Relaxed structures from a DFT study of OH adsorbed on β-Si3N4(0001) with 6.0 NH2 and 6.0 NH per nm²

They can include metastable forms and reference structures, such as a clean host or a free molecule. Learned potentials proposed many of the starting structures, and made any amorphous part.

A slab (H46N69OSi45, net moment 1 μB), relaxed in r2SCAN+rVV10 with the first 60 atoms held:
161
Lattice="13.1581 0 0 -6.5791 11.3953 0 0 0 26" pbc="T T F"
H 10.907 0.976 5
H 6.859 1.361 5
H 1.971 1.461 5
H 4.328 4.775 5
H 0.28 5.159 5
H 8.55 5.26 5
H -2.251 8.573 5
H 6.859 8.957 5
H 1.971 9.058 5
H 4.546 1.866 5.36
H -0.657 2.727 5.36
H 9.268 3.005 5.359
H -2.033 5.664 5.36
H 5.922 6.525 5.36
H 2.689 6.803 5.359
H 4.546 9.463 5.36
H -0.657 10.323 5.36
H -3.89 10.602 5.359
N 8.772 0 6.197
Si 10.487 0.212 6.197
Si 7.731 1.379 6.197
Si 1.52 2.207 6.197
N -0.203 2.392 6.197
N 4.609 2.426 6.197
N 8.752 2.779 6.197
N 2.193 3.798 6.197
Si 3.908 4.011 6.197
Si 1.152 5.177 6.197
Si 8.099 6.006 6.197
N -1.97 6.225 6.197
N 6.376 6.191 6.197
N 2.173 6.577 6.197
N -4.386 7.597 6.197
Si -2.672 7.809 6.197
Si 7.731 8.975 6.197
Si 1.52 9.804 6.197
N -0.203 9.989 6.197
N 4.609 10.023 6.197
N -4.406 10.375 6.197
N 4.386 0 7.649
N 10.985 1.02 7.649
N 1.97 1.372 7.649
N 6.782 1.406 7.649
Si 5.059 1.591 7.649
Si -1.152 2.42 7.649
Si 9.251 3.586 7.649
N -2.193 3.799 7.649
N 4.406 4.818 7.649
N 0.203 5.205 7.649
N 8.549 5.171 7.649
Si -1.52 5.389 7.649
Si 5.427 6.218 7.649
Si 2.672 7.384 7.649
N 4.386 7.597 7.649
N -2.173 8.617 7.649
N 1.97 8.969 7.649
N 6.782 9.003 7.649
Si 5.059 9.188 7.649
Si -1.152 10.017 7.649
Si -3.908 11.183 7.649
Si 10.498 0.197 9.105
Si 7.74 1.393 9.107
Si 1.502 2.209 9.107
N -0.221 2.39 9.093
N 4.621 2.418 9.09
N 8.759 2.794 9.093
N 2.195 3.801 9.115
Si 3.919 3.999 9.107
Si 1.16 5.195 9.105
Si 8.079 6.004 9.105
N -1.96 6.211 9.093
N 6.355 6.188 9.097
N 2.181 6.596 9.097
N 8.769 7.597 9.115
Si -2.664 7.794 9.107
Si 7.735 8.991 9.106
Si 1.503 9.8 9.107
N -0.217 9.983 9.09
N 4.622 10.007 9.097
N -4.405 10.39 9.09
N 2.194 11.392 9.115
Si 5.087 1.58 10.546
Si -1.175 9.998 10.546
Si -3.913 11.213 10.546
N 4.386 0 10.564
N 10.983 1.002 10.553
N 1.948 1.384 10.554
N 6.803 1.419 10.554
Si -1.167 2.405 10.559
Si 9.246 3.607 10.559
N -2.193 3.799 10.636
N 4.414 4.786 10.566
N 0.22 5.213 10.553
N 8.534 5.181 10.553
Si -1.499 5.383 10.559
Si 5.413 6.199 10.567
Si 2.662 7.406 10.568
N -2.173 8.593 10.554
N 1.938 8.978 10.566
N 6.805 9.026 10.566
Si 5.083 9.185 10.567
N 4.386 7.597 10.65
N -0.172 2.404 11.938
N 4.53 2.404 11.925
N 8.747 2.745 11.938
N -1.996 6.247 11.938
N 6.428 6.217 11.94
N 2.17 6.518 11.94
N -0.182 10.067 11.925
N 4.56 10.056 11.94
N -4.349 10.319 11.925
Si 10.461 0.233 12.025
Si 3.892 3.988 12.028
Si 1.147 5.145 12.025
Si 8.129 6.018 12.025
Si 7.758 8.974 12.027
Si 1.508 9.829 12.027
N 8.76 0.006 12.136
Si 7.718 1.383 12.055
Si 1.521 2.194 12.055
N 2.193 3.785 12.136
N -4.375 7.604 12.136
Si -2.661 7.818 12.055
H 9.482 2.729 12.642
H -0.526 3.05 12.642
H -2.376 5.617 12.643
H 2.91 6.487 12.641
H 6.084 6.872 12.642
H 4.163 9.43 12.641
H 4.457 1.757 12.724
H -0.705 10.452 12.724
H -3.753 10.578 12.724
N 10.868 1.129 13.433
N 4.346 4.867 13.437
N 0.167 5.049 13.433
N 8.7 5.217 13.434
N 6.77 8.926 13.437
N 2.044 8.998 13.437
N 1.839 1.382 13.522
N 6.857 1.515 13.522
N -2.117 8.5 13.521
H 5.321 5.093 13.57
H 1.756 8.039 13.568
H 6.085 9.656 13.57
O 4.385 0.002 13.741
H 1.212 0.601 13.672
H 6.074 0.868 13.703
H 2.79 1.028 13.702
H 11.828 1.341 13.654
H 6.492 2.449 13.671
H 8.405 4.279 13.655
H -0.493 5.777 13.656
H -1.127 8.347 13.672
H -2.285 9.501 13.702
H 10.318 0.926 14.255
H 3.923 4.529 14.291
H 0.617 4.67 14.254
H 8.799 5.796 14.256
H 7.274 8.73 14.291
H 1.961 9.53 14.292
H 4.385 0.003 14.705

A slab (H46N69OSi45, net moment 1 μB), relaxed in r2SCAN+rVV10 with the first 60 atoms held:
161
Lattice="13.1581 0 0 -6.5791 11.3953 0 0 0 26" pbc="T T F"
H 10.907 0.976 5
H 6.859 1.361 5
H 1.971 1.461 5
H 4.328 4.775 5
H 0.28 5.159 5
H 8.55 5.26 5
H -2.251 8.573 5
H 6.859 8.957 5
H 1.971 9.058 5
H 4.546 1.866 5.36
H -0.657 2.727 5.36
H 9.268 3.005 5.359
H -2.033 5.664 5.36
H 5.922 6.525 5.36
H 2.689 6.803 5.359
H 4.546 9.463 5.36
H -0.657 10.323 5.36
H -3.89 10.602 5.359
N 8.772 0 6.197
Si 10.487 0.212 6.197
Si 7.731 1.379 6.197
Si 1.52 2.207 6.197
N -0.203 2.392 6.197
N 4.609 2.426 6.197
N 8.752 2.779 6.197
N 2.193 3.798 6.197
Si 3.908 4.011 6.197
Si 1.152 5.177 6.197
Si 8.099 6.006 6.197
N -1.97 6.225 6.197
N 6.376 6.191 6.197
N 2.173 6.577 6.197
N -4.386 7.597 6.197
Si -2.672 7.809 6.197
Si 7.731 8.975 6.197
Si 1.52 9.804 6.197
N -0.203 9.989 6.197
N 4.609 10.023 6.197
N -4.406 10.375 6.197
N 4.386 0 7.649
N 10.985 1.02 7.649
N 1.97 1.372 7.649
N 6.782 1.406 7.649
Si 5.059 1.591 7.649
Si -1.152 2.42 7.649
Si 9.251 3.586 7.649
N -2.193 3.799 7.649
N 4.406 4.818 7.649
N 0.203 5.205 7.649
N 8.549 5.171 7.649
Si -1.52 5.389 7.649
Si 5.427 6.218 7.649
Si 2.672 7.384 7.649
N 4.386 7.597 7.649
N -2.173 8.617 7.649
N 1.97 8.969 7.649
N 6.782 9.003 7.649
Si 5.059 9.188 7.649
Si -1.152 10.017 7.649
Si -3.908 11.183 7.649
Si 10.481 0.201 9.098
Si 7.726 1.387 9.114
Si 1.5 2.199 9.117
N -0.223 2.391 9.092
N 4.616 2.427 9.115
N 8.752 2.789 9.093
Si 3.901 4.01 9.104
Si 1.157 5.186 9.11
Si 8.102 6.013 9.1
N -1.939 6.215 9.101
N 6.381 6.208 9.084
N 2.19 6.58 9.089
N -4.373 7.601 9.132
Si -2.65 7.798 9.107
Si 7.745 8.987 9.098
Si 1.502 9.791 9.107
N -0.219 9.987 9.094
N 4.619 10.017 9.091
N -4.393 10.387 9.089
N 2.182 11.387 9.138
N 2.189 3.795 9.154
N 10.972 1.006 10.548
Si -1.197 2.418 10.534
N 4.454 4.835 10.501
Si 5.429 6.256 10.536
Si -3.9 11.191 10.55
N 4.391 0.01 10.628
N 1.915 1.348 10.576
N 6.785 1.428 10.577
Si 5.059 1.62 10.592
Si 9.236 3.605 10.552
N 10.95 3.812 10.625
N 0.242 5.19 10.582
N 8.527 5.177 10.554
Si -1.482 5.383 10.565
Si 2.683 7.375 10.557
N 4.392 7.624 10.637
N -2.156 8.601 10.559
N 1.935 8.938 10.562
N 6.804 9.025 10.554
Si 5.085 9.205 10.554
Si -1.162 10.015 10.554
N -0.226 2.455 11.919
N 8.752 2.727 11.935
N -2.006 6.251 11.937
N 6.44 6.276 11.915
N 2.303 6.389 11.896
N -0.157 10.022 11.938
N 4.57 10.062 11.937
N -4.362 10.291 11.921
Si 10.468 0.233 12.018
Si 7.729 1.363 12.035
Si 1.207 5.081 12.043
Si 8.128 6.01 12.018
Si -2.665 7.822 12.023
Si 7.743 8.952 12.012
Si 1.537 9.79 12.019
Si 1.436 2.125 12.054
N 4.585 2.338 12.073
N -4.369 7.593 12.186
N 2.189 11.38 12.176
N 2.153 3.661 12.351
H 3.099 6.26 12.531
H 9.497 2.705 12.629
H -0.543 3.159 12.584
H -2.392 5.621 12.639
H 6.13 6.983 12.583
H 4.141 9.424 12.609
H -3.606 10.245 12.604
H -0.502 10.679 12.633
H 4.731 1.568 12.726
Si 3.743 3.514 13.014
H 5.248 5.316 12.99
H 1.509 0.178 13.353
N 10.894 1.136 13.427
N 0.172 5.141 13.427
N 8.662 5.168 13.425
H 1.908 7.928 13.447
N -2.224 8.72 13.432
N 2.112 8.916 13.387
N 6.739 8.908 13.416
N 1.719 1.162 13.482
N 6.808 1.283 13.501
N 4.418 5.014 13.494
H -0.451 5.929 13.528
H 6.049 9.636 13.531
H 11.866 1.371 13.555
H 8.324 4.227 13.561
H -1.243 8.908 13.579
H 6.266 2.073 13.822
H 10.472 0.807 14.284
H 7.327 0.884 14.27
H 1.171 1.529 14.254
H 0.638 4.917 14.296
H 8.589 5.706 14.278
H -2.67 8.408 14.284
H 7.214 8.697 14.281
H 2.042 9.371 14.286
H 3.164 1.964 14.432
O 3.686 2.782 14.507
H 4.607 5.017 14.488
